Relaxed point defects in MgHg4Te5 (I-4)

Each is one defect in a periodic cell, named by the atoms that it adds and removes. Nearby atoms may have rearranged, and its site needn't be the most stable one. Unless it was free, the lattice is the bulk crystal's, which may come from another functional.

One Te vacancy (Hg20Mg5Te24, charge +2), relaxed in r2SCAN:
49
Lattice="0 10.3556 0 -10.3556 0 0 -5.1778 5.1778 16.3786" pbc="T T T"
Hg -4.211 8.292 0
Mg -10.348 10.356 0.04
Te -8.288 1.052 1.578
Te -2.057 9.303 1.572
Te -4.132 3.102 1.7
Te -6.218 7.252 1.698
Mg -5.171 5.18 3.228
Hg -7.245 9.396 3.275
Hg -3.117 11.303 3.266
Hg -9.093 2.613 3.728
Hg -1.275 7.733 3.728
Te -7.174 4.195 4.919
Te -3.178 6.155 4.935
Te -5.177 10.355 4.941
Te -11.461 2.027 4.995
Te -9.26 8.323 4.991
Hg -8.296 6.17 6.642
Hg -4.166 8.277 6.608
Mg -10.351 10.356 6.604
Hg -6.187 12.437 6.601
Hg -12.408 4.17 6.654
Te -4.149 3.131 8.232
Te -10.349 5.177 8.245
Te -6.206 7.22 8.226
Te -12.406 9.321 8.168
Te -8.293 11.385 8.169
Mg -5.169 5.182 9.829
Hg -11.387 7.283 9.845
Hg -7.277 9.31 9.807
Hg -13.424 11.393 9.803
Hg -9.303 13.424 9.846
Te -7.215 4.144 11.424
Te -13.476 6.21 11.426
Te -5.173 10.359 11.407
Te -9.317 8.3 11.484
Te -11.378 12.409 11.477
Hg -12.43 4.157 13.04
Hg -8.278 6.18 13.044
Hg -4.157 8.308 13.001
Mg -10.344 10.357 13.05
Hg -6.193 12.398 13.011
Te -10.352 5.176 14.711
Te -6.145 7.167 14.709
Te -12.379 9.269 14.663
Te -8.316 11.442 14.676
Te -14.553 13.542 14.714
Hg -7.727 9.052 15.929
Hg -12.972 11.645 15.924
Hg -11.317 7.239 16.374

One Te vacancy (Hg20Mg5Te24, charge -2), relaxed in r2SCAN:
49
Lattice="0 10.3556 0 -10.3556 0 0 -5.1778 5.1778 16.3786" pbc="T T T"
Hg -4.179 8.145 0.145
Hg -9.543 6.506 1.416
Te -6.325 7.083 1.581
Te -2.06 9.452 1.58
Te -8.344 1.114 1.671
Te -4.247 3.104 1.699
Hg -10.368 3.593 1.794
Hg -7.151 9.319 3.068
Mg -5.144 5.255 3.32
Hg -3.037 1.153 3.43
Hg -11.323 7.644 3.441
Te -7.316 4.106 4.662
Te -11.123 2.129 4.762
Te -2.962 6.174 4.85
Te -5.154 10.34 4.912
Te -9.147 8.393 5.046
Hg -6.206 2.218 6.405
Hg -12.291 3.974 6.497
Hg -8.106 6.066 6.459
Hg -4.062 8.249 6.504
Mg -10.336 10.46 6.515
Te -12.341 9.354 8.149
Te -8.233 11.396 8.131
Te -4.101 3.124 8.168
Te -10.268 5.166 8.168
Te -6.125 7.208 8.216
Mg -5.109 5.155 9.827
Hg -11.34 7.228 9.803
Hg -7.211 9.335 9.814
Hg -9.306 13.419 9.836
Hg -13.447 11.386 9.85
Te -7.145 4.064 11.429
Te -13.403 6.126 11.449
Te -9.291 8.287 11.498
Te -5.139 10.32 11.495
Te -11.318 12.337 11.532
Hg -8.246 6.126 13.065
Hg -14.217 8.299 13.138
Mg -10.352 10.26 13.217
Hg -6.064 12.455 13.231
Hg -12.451 14.404 13.224
Te -6.086 7.117 14.646
Te -10.277 5.094 14.759
Te -8.208 11.293 14.79
Te -12.432 9.491 14.898
Te -14.38 13.268 14.94
Hg -11.523 7.198 16.258
Hg -7.379 9.02 16.305
Mg -15.393 15.457 16.342

One interstitial Te atom (Hg20Mg5Te26, charge -2), loosely relaxed in r2SCAN:
51
Lattice="0 10.3556 0 -10.3556 0 0 -5.1778 5.1778 16.3786" pbc="T T T"
Hg -8.231 6.231 0.004
Mg -10.343 10.359 0.137
Te -2.186 9.333 1.526
Te -8.234 1.109 1.599
Te -4.176 3.192 1.634
Te -10.389 5.28 1.588
Te -6.212 7.296 1.661
Mg -5.231 5.23 3.227
Hg -11.279 7.464 3.206
Hg -9.295 3.418 3.328
Hg -3.106 1.256 3.378
Hg -7.183 9.474 3.36
Te -10.775 11.561 4.045
Te -3.128 6.279 4.73
Te -7.141 4.132 4.923
Te -9.21 8.165 4.974
Te -5.076 10.332 5.016
Hg -2.602 4.209 6.464
Mg -10.422 10.137 6.598
Hg -8.275 6.088 6.673
Hg -3.999 8.118 6.719
Hg -6.273 12.294 6.653
Te -12.477 11.936 6.976
Te -10.408 4.947 8.076
Te -6.304 7.411 8.249
Te -8.429 11.326 8.201
Te -4.85 3.686 8.366
Te -12.296 8.896 8.393
Hg -3.184 11.888 9.531
Hg -11.173 6.877 9.89
Hg -7.23 9.483 9.937
Hg -9.369 13.429 9.876
Mg -5.459 5.58 10.144
Te -5.006 10.457 11.376
Te -13.464 6.164 11.537
Te -9.286 8.27 11.542
Te -11.452 12.386 11.515
Te -7.353 4.166 11.581
Hg -14.375 8.371 13.062
Mg -10.397 10.327 13.052
Hg -6.14 12.41 13.062
Hg -8.243 6.267 13.248
Hg -12.442 14.435 13.189
Te -8.266 11.25 14.597
Te -10.298 5.078 14.746
Te -6.066 7.225 14.785
Te -12.333 9.335 14.777
Te -14.553 13.5 14.838
Hg -9.259 13.243 16.301
Hg -11.349 7.103 16.359
Hg -7.234 9.255 16.362

One interstitial Hg atom (Hg21Mg5Te25, charge +2), relaxed in r2SCAN:
51
Lattice="0 10.3556 0 -10.3556 0 0 -5.1778 5.1778 16.3786" pbc="T T T"
Te -8.257 0.989 1.562
Te -4.153 3.145 1.649
Te -10.351 5.178 1.585
Te -6.202 7.224 1.642
Te -2.088 9.363 1.565
Hg -9.548 2.943 3.055
Hg -11.18 7.387 3.065
Hg -3.095 1.063 3.217
Mg -5.172 5.19 3.226
Hg -7.261 9.287 3.23
Te -7.295 4.129 4.826
Te -3.06 6.237 4.846
Te -5.175 10.365 4.833
Te -11.399 2.031 4.939
Te -9.329 8.342 4.936
Hg -5.174 5.154 6.544
Hg -8.426 6.222 6.53
Hg -4.136 8.418 6.549
Mg -10.35 10.37 6.548
Hg -6.235 12.296 6.549
Hg -12.303 4.123 6.573
Te -6.24 7.286 8.245
Te -12.368 9.313 8.151
Te -8.335 11.401 8.172
Te -4.117 3.052 8.273
Te -10.35 5.182 8.26
Mg -5.17 5.179 9.865
Hg -11.419 7.26 9.879
Hg -9.298 13.456 9.889
Hg -7.377 9.524 10.022
Hg -13.321 11.147 10.029
Te -7.214 4.163 11.448
Te -13.49 6.2 11.452
Te -9.357 8.266 11.523
Te -5.179 10.354 11.52
Te -11.358 12.447 11.527
Hg -12.464 4.172 13.149
Hg -8.256 6.177 13.143
Hg -14.499 8.232 13.143
Mg -10.346 10.361 13.102
Hg -6.216 12.476 13.136
Te -10.359 5.184 14.739
Te -12.4 9.338 14.692
Te -8.303 11.386 14.702
Te -6.205 7.231 14.777
Te -14.516 13.483 14.779
Hg -11.355 7.293 16.336
Hg -7.29 9.327 16.341
Hg -13.42 11.385 16.335
Hg -9.356 13.434 16.333
Mg -5.176 5.182 16.365

One interstitial Hg atom (Hg21Mg5Te25, charge +1, atomic moments summing to 0.6 μB), relaxed in r2SCAN:
51
Lattice="0 10.3556 0 -10.3556 0 0 -5.1778 5.1778 16.3786" pbc="T T T"
Te -8.278 0.987 1.56
Te -10.358 5.183 1.583
Te -2.078 9.377 1.551
Te -4.166 3.158 1.661
Te -6.193 7.205 1.657
Hg -9.469 2.995 3.118
Hg -11.249 7.368 3.114
Hg -3.115 1.054 3.225
Hg -7.248 9.299 3.227
Mg -5.17 5.188 3.29
Te -7.348 4.097 4.801
Te -2.996 6.262 4.811
Te -11.407 2.017 4.922
Te -9.31 8.349 4.922
Te -5.179 10.357 4.864
Hg -5.175 5.158 6.545
Hg -8.379 6.227 6.53
Mg -10.352 10.363 6.544
Hg -12.346 4.112 6.557
Hg -4.133 8.364 6.557
Hg -6.236 12.331 6.562
Te -10.355 5.178 8.235
Te -12.358 9.291 8.161
Te -8.35 11.416 8.181
Te -4.093 2.998 8.304
Te -6.268 7.346 8.286
Mg -5.171 5.181 9.808
Hg -11.4 7.242 9.88
Hg -9.31 13.474 9.891
Hg -7.343 9.476 9.967
Hg -13.349 11.214 9.963
Te -7.198 4.171 11.438
Te -13.502 6.192 11.438
Te -9.357 8.287 11.529
Te -5.176 10.364 11.519
Te -11.353 12.427 11.535
Hg -12.457 4.166 13.128
Hg -8.265 6.184 13.125
Hg -4.167 8.239 13.123
Mg -10.349 10.358 13.116
Hg -6.198 12.477 13.128
Te -10.36 5.182 14.739
Te -12.406 9.323 14.688
Te -8.299 11.393 14.694
Te -6.214 7.23 14.779
Te -14.501 13.48 14.782
Hg -13.423 11.363 16.349
Hg -9.352 13.433 16.348
Mg -5.174 5.181 16.355
Hg -11.366 7.284 16.354
Hg -7.289 9.34 16.353

Te in place of one Mg atom (Hg20Mg4Te26, charge +2), loosely relaxed in r2SCAN:
50
Lattice="0 10.3556 0 -10.3556 0 0 -5.1778 5.1778 16.3786" pbc="T T T"
Te -10.35 10.322 0.008
Hg -2.102 4.169 0.073
Hg -8.222 6.148 0.083
Te -10.348 5.176 1.636
Te -8.136 1.09 1.734
Te -4.165 3.128 1.673
Te -6.18 7.24 1.675
Te -2.177 9.279 1.713
Mg -5.17 5.184 3.288
Hg -3.118 1.147 3.391
Hg -9.339 3.183 3.369
Hg -11.349 7.159 3.382
Hg -7.229 9.239 3.378
Te -7.197 4.158 4.905
Te -3.142 6.2 4.911
Te -5.166 10.356 4.937
Te -11.354 2.061 4.968
Te -9.336 8.302 4.969
Hg -2.092 4.151 6.58
Hg -8.262 6.191 6.569
Hg -4.133 8.281 6.584
Mg -10.348 10.357 6.577
Hg -6.219 12.428 6.581
Te -4.161 3.125 8.213
Te -10.353 5.182 8.184
Te -6.199 7.233 8.206
Te -12.402 9.35 8.167
Te -8.306 11.384 8.172
Mg -5.173 5.183 9.795
Hg -11.36 7.275 9.788
Hg -7.269 9.317 9.789
Hg -3.108 11.392 9.807
Hg -9.353 13.454 9.807
Te -7.225 4.15 11.396
Te -13.472 6.212 11.392
Te -5.18 10.341 11.448
Te -9.333 8.332 11.477
Te -11.379 12.381 11.48
Hg -12.32 4.214 12.979
Hg -8.394 6.141 12.97
Hg -14.435 8.281 13.029
Hg -6.295 12.401 12.999
Mg -10.343 10.36 13.096
Te -6.295 7.322 14.63
Te -14.428 13.366 14.639
Te -12.412 9.36 14.692
Te -8.276 11.345 14.708
Te -10.351 5.181 14.755
Hg -11.327 7.328 16.297
Hg -9.381 13.378 16.287

Te in place of one Mg atom (Hg20Mg4Te26, charge +1, atomic moments summing to 0.6 μB), loosely relaxed in r2SCAN:
50
Lattice="0 10.3556 0 -10.3556 0 0 -5.1778 5.1778 16.3786" pbc="T T T"
Te -0.229 0.482 0.389
Te -10.319 5.12 1.59
Te -6.195 7.17 1.627
Te -4.12 3.114 1.66
Te -8.019 1.066 1.789
Te -2.246 9.187 1.787
Hg -9.264 3.148 3.343
Mg -5.153 5.157 3.265
Hg -11.333 7.057 3.347
Hg -3.15 1.067 3.369
Hg -7.172 9.133 3.377
Te -11.354 2.056 4.916
Te -7.179 4.188 4.924
Te -3.145 6.177 4.915
Te -9.351 8.289 4.946
Te -5.196 10.355 4.978
Mg -10.355 10.362 6.535
Hg -6.236 2.094 6.601
Hg -2.086 4.11 6.56
Hg -8.263 6.221 6.58
Hg -4.116 8.274 6.577
Te -4.153 3.118 8.22
Te -10.352 5.166 8.171
Te -6.185 7.234 8.215
Te -12.385 9.339 8.153
Te -8.323 11.365 8.162
Mg -5.166 5.183 9.804
Hg -11.368 7.253 9.786
Hg -7.26 9.319 9.804
Hg -13.456 11.372 9.813
Hg -9.35 13.442 9.808
Te -7.202 4.098 11.384
Te -13.448 6.165 11.4
Te -5.176 10.355 11.443
Te -9.337 8.311 11.462
Te -11.375 12.375 11.474
Hg -8.394 6.091 12.931
Hg -14.384 8.282 12.986
Mg -10.338 10.348 13.087
Hg -6.141 12.442 13.096
Hg -12.423 14.462 13.066
Te -6.313 7.393 14.523
Te -10.362 5.171 14.721
Te -12.403 9.367 14.695
Te -8.281 11.392 14.663
Te -14.507 13.543 14.752
Hg -11.302 7.324 16.282
Hg -13.49 11.446 16.316
Hg -9.384 13.391 16.284
Hg -7.283 9.366 16.366

Mg in place of one Te atom (Hg20Mg6Te24, charge +2), relaxed in r2SCAN:
50
Lattice="0 10.3556 0 -10.3556 0 0 -5.1778 5.1778 16.3786" pbc="T T T"
Hg -1.493 3.918 0.374
Te -2.032 9.492 1.532
Te -8.27 1.166 1.638
Te -4.136 3.202 1.638
Te -6.152 7.325 1.669
Hg -9.768 3.569 2.399
Hg -7.357 9.369 3.246
Hg -3.183 1.067 3.339
Mg -2.017 4.145 3.283
Mg -5.319 5.2 3.281
Hg -1.325 7.873 3.623
Te -7.526 4.08 4.549
Te -11.336 2.076 4.904
Te -3.13 6.118 4.887
Te -5.234 10.334 4.893
Te -9.316 8.307 4.989
Hg -6.375 2.165 6.341
Hg -8.228 6.007 6.419
Mg -10.292 10.389 6.589
Hg -12.37 3.986 6.817
Hg -4.262 8.564 6.839
Te -4.279 3.083 8.143
Te -10.288 5.211 8.212
Te -6.245 7.135 8.155
Te -12.334 9.366 8.195
Te -8.276 11.451 8.168
Hg -7.212 9.322 9.721
Mg -5.144 5.149 9.824
Hg -13.423 11.455 9.831
Hg -9.28 3.153 9.899
Hg -11.344 7.268 9.867
Te -13.439 6.187 11.411
Te -9.24 8.332 11.45
Te -5.157 10.359 11.405
Te -7.154 4.138 11.5
Te -11.292 12.349 11.513
Hg -12.361 4.138 13.027
Hg -14.455 8.313 13.002
Hg -8.181 6.279 13.057
Hg -6.296 12.316 13.12
Mg -10.101 10.355 13.163
Te -12.264 9.28 14.614
Te -10.207 5.076 14.667
Te -14.489 13.479 14.67
Te -6.052 7.204 14.759
Te -8.049 11.154 14.984
Hg -12.892 11.629 15.934
Hg -11.49 7.023 16.158
Hg -9.188 13.341 16.327
Mg -15.346 15.515 16.363

Mg in place of one Te atom (Hg20Mg6Te24, charge +4), loosely relaxed in r2SCAN:
50
Lattice="0 10.3556 0 -10.3556 0 0 -5.1778 5.1778 16.3786" pbc="T T T"
Mg -10.289 0.021 0.02
Te -2.006 9.273 1.512
Te -8.236 1.068 1.572
Te -4.056 3.15 1.6
Te -6.246 7.28 1.603
Mg -5.279 5.221 3.12
Hg -7.233 9.357 3.214
Hg -3.158 11.172 3.165
Mg -2.334 3.92 3.583
Hg -8.956 2.643 3.711
Hg -1.253 7.767 3.699
Te -7.114 4.224 4.938
Te -3.188 6.156 4.894
Te -9.24 8.33 4.936
Te -5.182 10.37 4.888
Te -11.377 2.019 4.979
Hg -8.273 6.219 6.582
Mg -10.239 10.288 6.644
Hg -6.166 12.434 6.586
Hg -12.389 4.22 6.887
Hg -4.24 8.617 6.856
Te -4.149 3.093 8.241
Te -6.185 7.207 8.199
Te -12.309 9.356 8.2
Te -8.243 11.411 8.162
Te -10.256 5.24 8.252
Mg -5.099 5.198 9.813
Hg -7.221 9.322 9.778
Hg -9.264 13.449 9.834
Hg -11.33 7.296 9.902
Hg -13.36 11.415 9.861
Te -7.164 4.167 11.368
Te -13.423 6.224 11.407
Te -5.137 10.372 11.379
Te -9.246 8.335 11.46
Te -11.32 12.453 11.464
Hg -6.163 12.423 12.946
Hg -12.372 4.188 13.027
Hg -8.162 6.224 12.959
Hg -4.103 8.329 12.952
Mg -10.274 10.395 13.007
Te -10.232 5.178 14.634
Te -12.341 9.353 14.602
Te -8.283 11.523 14.636
Te -14.542 13.611 14.638
Te -6.065 7.162 14.674
Hg -7.595 9.124 15.737
Hg -13.029 11.705 15.837
Hg -11.53 7.132 16.069
Hg -9.388 13.492 16.362

Mg in place of one Te atom (Hg20Mg6Te24, charge -2), relaxed in r2SCAN:
50
Lattice="0 10.3556 0 -10.3556 0 0 -5.1778 5.1778 16.3786" pbc="T T T"
Hg -7.027 1.702 0.175
Hg -2.098 4.156 0.164
Mg -9.865 0.282 0.407
Te -4.311 3.032 1.569
Te -6.009 7.072 1.563
Te -1.92 9.509 1.592
Te -10.321 5.214 1.719
Hg -8.264 8.913 1.831
Mg -7.285 0.925 2.783
Hg -9.383 2.558 2.769
Hg -3.141 1.137 3.333
Mg -5.159 5.06 3.286
Hg -11.309 7.432 3.288
Te -5.403 10.388 4.71
Te -7.342 4.18 4.8
Te -3.107 6.244 4.823
Te -9.22 8.456 4.914
Te -11.43 2.139 4.982
Hg -6.21 2.17 6.427
Hg -8.335 6.272 6.438
Hg -4.239 8.183 6.518
Mg -10.434 10.386 6.51
Hg -2.148 4.178 6.571
Te -12.478 9.341 8.122
Te -8.34 11.436 8.111
Te -4.23 3.169 8.238
Te -10.376 5.245 8.185
Te -6.273 7.279 8.238
Hg -9.331 3.155 9.802
Mg -5.158 5.255 9.837
Hg -7.331 9.439 9.838
Hg -3.127 11.408 9.807
Hg -11.394 7.308 9.873
Te -7.171 4.15 11.417
Te -13.451 6.17 11.483
Te -5.177 10.365 11.477
Te -11.357 12.376 11.466
Te -9.28 8.275 11.556
Hg -14.462 8.296 13.134
Mg -10.307 10.361 13.126
Hg -8.099 6.136 13.225
Hg -6.12 12.474 13.17
Hg -12.279 14.45 13.2
Te -12.337 9.284 14.703
Te -8.231 11.37 14.718
Te -10.267 5.27 14.767
Te -14.472 13.608 14.828
Te -6.036 7.226 14.946
Hg -13.454 11.326 16.303
Hg -9.193 13.535 16.345

Mg in place of one Te atom (Hg20Mg6Te24, charge -4), relaxed in r2SCAN:
50
Lattice="0 10.3556 0 -10.3556 0 0 -5.1778 5.1778 16.3786" pbc="T T T"
Hg -1.853 4.392 0.042
Hg -6.33 2.04 0.108
Hg -4.047 8.296 0.111
Hg -8.54 5.911 0.239
Te -8.334 0.794 1.634
Te -4.257 3.222 1.608
Te -6.112 7.125 1.631
Te -2.051 9.555 1.633
Mg -10.479 5.125 1.753
Hg -9.335 3.251 3.02
Hg -11.163 7.207 3.017
Hg -3.17 1.236 3.258
Hg -7.172 9.142 3.258
Mg -5.138 5.185 3.381
Te -3.076 6.26 4.923
Te -5.164 10.354 4.934
Te -11.381 1.977 5
Te -7.169 4.127 4.97
Te -9.271 8.42 5.069
Hg -2.122 4.102 6.45
Hg -8.245 6.234 6.49
Hg -4.233 8.197 6.546
Hg -6.15 2.08 6.573
Mg -10.372 10.378 6.646
Te -10.369 5.174 8.138
Te -12.454 9.334 8.176
Te -8.287 11.384 8.204
Te -4.128 3.131 8.283
Te -6.241 7.232 8.306
Hg -9.37 3.112 9.789
Mg -5.185 5.173 9.834
Hg -11.392 7.245 9.766
Hg -7.274 9.339 9.913
Hg -3.125 11.358 9.88
Te -7.239 4.123 11.373
Te -13.486 6.199 11.384
Te -9.361 8.262 11.488
Te -5.192 10.362 11.533
Te -11.417 12.452 11.482
Mg -10.406 10.351 13.002
Hg -8.285 6.117 13.123
Hg -12.506 4.201 13.179
Hg -14.474 8.222 13.171
Hg -6.257 12.484 13.189
Te -12.326 9.27 14.633
Te -8.463 11.462 14.582
Te -6.238 7.189 14.695
Te -10.371 5.164 14.769
Te -14.503 13.42 14.769
Mg -5.191 5.156 16.295

Mg in place of one Te atom (Hg20Mg6Te24, charge +1, atomic moments summing to 0.6 μB), relaxed in r2SCAN:
50
Lattice="0 10.3556 0 -10.3556 0 0 -5.1778 5.1778 16.3786" pbc="T T T"
Mg -10.198 0.019 0.062
Hg -1.536 4.208 0.299
Te -2.074 9.412 1.526
Te -4.193 3.088 1.639
Te -6.189 7.254 1.713
Te -8.455 1.32 1.8
Hg -9.5 4.992 2.249
Mg -1.913 4.061 3.073
Hg -7.503 9.404 3.059
Mg -5.216 5.119 3.309
Hg -3.219 11.36 3.379
Hg -1.217 7.787 3.56
Te -7.393 4.007 4.628
Te -11.248 2.063 4.751
Te -2.993 6.003 4.811
Te -5.278 10.223 4.855
Te -9.253 8.245 4.991
Hg -6.227 2.1 6.374
Hg -8.118 5.922 6.453
Mg -10.266 10.395 6.469
Hg -12.286 3.826 6.742
Hg -4.239 8.592 6.863
Te -8.267 11.414 8.135
Te -4.189 3.049 8.184
Te -10.278 5.165 8.185
Te -6.206 7.146 8.208
Te -12.27 9.346 8.163
Mg -5.1 5.138 9.826
Hg -7.23 9.334 9.757
Hg -11.35 7.195 9.857
Hg -13.376 11.381 9.855
Hg -9.273 13.459 9.864
Te -5.151 10.346 11.428
Te -7.172 4.173 11.466
Te -13.442 6.182 11.455
Te -9.278 8.31 11.46
Te -11.305 12.36 11.529
Hg -8.155 6.303 13.107
Hg -4.144 8.295 13.082
Hg -6.313 12.372 13.069
Hg -12.418 14.457 13.099
Mg -10.261 10.296 13.154
Te -10.249 5.089 14.685
Te -12.324 9.197 14.719
Te -6.097 7.227 14.821
Te -8.176 11.214 14.825
Te -14.54 13.459 14.759
Hg -13.051 11.511 16.061
Hg -11.644 6.818 16.322
Hg -9.289 13.312 16.325

Mg in place of one Te atom (Hg20Mg6Te24, charge -1, atomic moments summing to 0.6 μB), relaxed in r2SCAN:
50
Lattice="0 10.3556 0 -10.3556 0 0 -5.1778 5.1778 16.3786" pbc="T T T"
Hg -8.133 6.075 0.026
Hg -1.992 4.21 0.163
Hg -6.948 1.819 0.905
Hg -8.444 9.287 1.067
Te -4.21 3.146 1.569
Te -2.094 9.372 1.615
Te -10.178 5.05 1.755
Te -6.164 7.301 1.751
Hg -8.853 2.602 3.046
Hg -11.214 7.306 3.167
Hg -3.038 1.255 3.267
Mg -5.056 5.196 3.262
Mg -7.598 10.382 3.408
Te -3.012 6.311 4.827
Te -5.192 10.472 4.827
Te -11.236 2.138 4.854
Te -7.146 4.28 4.887
Te -9.214 8.524 4.858
Hg -6.117 2.211 6.542
Hg -12.369 4.192 6.459
Hg -8.217 6.352 6.478
Hg -4.171 8.319 6.476
Mg -10.39 10.425 6.538
Te -10.306 5.276 8.134
Te -12.435 9.404 8.137
Te -8.278 11.446 8.122
Te -4.082 3.227 8.232
Te -6.171 7.307 8.226
Hg -9.304 3.164 9.787
Hg -11.412 7.302 9.796
Hg -7.305 9.388 9.827
Hg -13.43 11.469 9.849
Mg -5.184 5.233 9.852
Te -13.46 6.201 11.449
Te -5.144 10.325 11.437
Te -7.262 4.236 11.469
Te -9.361 8.339 11.501
Te -11.316 12.412 11.518
Hg -6.361 12.35 12.974
Hg -12.3 4.178 13.153
Hg -8.433 6.218 13.229
Hg -14.368 8.318 13.154
Mg -10.399 10.327 13.193
Te -14.521 13.323 14.606
Te -6.202 7.301 14.741
Te -8.311 11.369 14.762
Te -10.498 5.353 14.95
Te -12.308 9.126 14.872
Mg -5.501 15.34 16.038
Hg -9.409 13.496 16.333

Mg in place of one Te atom (Hg20Mg6Te24, charge -3, atomic moments summing to 0.6 μB), relaxed in r2SCAN:
50
Lattice="0 10.3556 0 -10.3556 0 0 -5.1778 5.1778 16.3786" pbc="T T T"
Hg -1.975 4.101 0.095
Hg -4.027 8.303 0.149
Hg -8.553 5.901 0.296
Te -8.25 0.821 1.574
Te -6.145 7.18 1.624
Te -4.305 3.212 1.664
Mg -10.515 5.029 1.741
Te -2.014 9.558 1.656
Hg -9.43 3.037 3.02
Hg -11.139 7.168 2.964
Hg -3.159 1.203 3.275
Hg -7.16 9.176 3.317
Mg -5.173 5.253 3.379
Te -7.284 4.156 4.859
Te -3.083 6.287 4.899
Te -11.411 2.02 5.029
Te -9.307 8.427 5.028
Te -5.161 10.378 4.957
Hg -6.241 2.126 6.517
Hg -2.154 4.174 6.49
Hg -8.284 6.25 6.482
Hg -4.207 8.208 6.561
Mg -10.359 10.391 6.639
Te -4.178 3.136 8.239
Te -10.372 5.186 8.157
Te -12.445 9.357 8.177
Te -8.297 11.41 8.212
Te -6.247 7.221 8.27
Hg -9.37 3.133 9.828
Mg -5.2 5.172 9.832
Hg -11.398 7.266 9.774
Hg -7.251 9.335 9.878
Hg -3.124 11.396 9.863
Te -7.232 4.13 11.42
Te -13.484 6.187 11.383
Te -9.345 8.293 11.477
Te -5.189 10.381 11.515
Te -11.394 12.43 11.511
Hg -8.303 6.171 13.1
Hg -14.424 8.265 13.11
Mg -10.312 10.367 13.066
Hg -12.508 4.182 13.17
Hg -6.215 12.49 13.209
Te -12.315 9.318 14.624
Te -6.183 7.185 14.663
Te -8.334 11.391 14.727
Te -10.335 5.127 14.75
Te -14.47 13.413 14.811
Mg -5.17 5.167 16.305
Hg -11.453 7.234 16.342

Hg in place of one Te atom (Hg21Mg5Te24, charge -2), relaxed in r2SCAN:
50
Lattice="0 10.3556 0 -10.3556 0 0 -5.1778 5.1778 16.3786" pbc="T T T"
Hg -4.143 8.233 0.003
Hg -2.16 4.049 0.182
Te -4.353 3.028 1.574
Te -10.312 5.274 1.6
Te -2.019 9.371 1.602
Te -6.145 7.293 1.76
Hg -8.603 9.288 2.046
Hg -7.325 1.645 2.573
Mg -5.103 5.148 3.203
Hg -3.158 1.121 3.258
Hg -11.353 7.367 3.392
Hg -9.339 3.589 3.579
Te -5.299 10.263 4.696
Te -11.314 2.042 4.907
Te -3.117 6.201 4.899
Te -9.196 8.344 4.961
Te -7.089 4.322 5.091
Hg -6.106 12.291 6.424
Hg -2.067 4.13 6.536
Hg -4.167 8.412 6.454
Mg -10.307 10.321 6.541
Hg -8.317 6.367 6.723
Te -12.381 9.327 8.144
Te -8.259 11.384 8.138
Te -4.152 3.111 8.208
Te -10.375 5.166 8.248
Te -6.097 7.247 8.265
Hg -7.294 9.301 9.823
Hg -13.445 11.369 9.817
Hg -9.261 13.439 9.845
Mg -5.123 5.162 9.861
Hg -11.449 7.253 9.895
Te -5.168 10.308 11.434
Te -7.19 4.161 11.458
Te -13.476 6.157 11.533
Te -9.317 8.264 11.51
Te -11.325 12.35 11.462
Mg -10.313 10.336 13.118
Hg -6.213 12.373 13.088
Hg -8.259 6.17 13.237
Hg -14.43 8.358 13.204
Hg -12.24 14.444 13.176
Te -12.256 9.242 14.746
Te -14.454 13.345 14.671
Te -6.152 7.209 14.846
Te -8.254 11.317 14.751
Te -10.336 5.24 14.873
Hg -13.001 6.442 16.002
Hg -13.181 11.341 16.342
Mg -15.384 15.404 16.349

Hg in place of one Te atom (Hg21Mg5Te24, charge -4), relaxed in r2SCAN:
50
Lattice="0 10.3556 0 -10.3556 0 0 -5.1778 5.1778 16.3786" pbc="T T T"
Hg -6.306 1.968 0.15
Hg -3.992 8.121 0.16
Hg -8.817 5.658 0.464
Te -4.213 3.221 1.58
Te -6.207 7.063 1.586
Te -8.412 0.909 1.684
Hg -1.163 5.528 1.69
Te -2.061 9.526 1.689
Hg -9.308 3.755 2.618
Hg -7.062 9.24 3.099
Hg -3.134 1.302 3.314
Mg -5.108 5.203 3.357
Hg -10.926 7.472 3.36
Te -11.241 2.176 4.816
Te -7.197 4.164 4.901
Te -3.078 6.295 4.949
Te -5.157 10.385 4.941
Te -9.104 8.512 5.155
Hg -2.122 4.088 6.434
Hg -6.202 2.133 6.541
Hg -8.194 6.183 6.545
Mg -10.429 10.532 6.544
Hg -4.251 8.226 6.574
Te -10.358 5.167 8.141
Te -12.443 9.418 8.13
Te -8.314 11.396 8.178
Te -4.143 3.136 8.261
Te -6.229 7.251 8.358
Hg -11.386 7.293 9.688
Hg -9.379 13.448 9.825
Mg -5.184 5.158 9.86
Hg -7.287 9.379 9.928
Hg -13.479 11.39 9.899
Te -13.419 6.154 11.337
Te -7.242 4.11 11.419
Te -9.396 8.308 11.491
Te -5.198 10.397 11.545
Te -11.427 12.463 11.531
Hg -14.323 8.264 13.017
Hg -8.49 6.117 13.082
Mg -10.426 10.381 13.087
Hg -6.285 12.518 13.3
Hg -12.631 14.551 13.294
Te -6.045 6.825 14.433
Te -12.35 9.24 14.713
Te -8.367 11.264 14.685
Te -10.372 5.057 14.838
Te -14.453 13.181 14.916
Hg -6.641 8.904 16.165
Mg -15.49 15.339 16.36
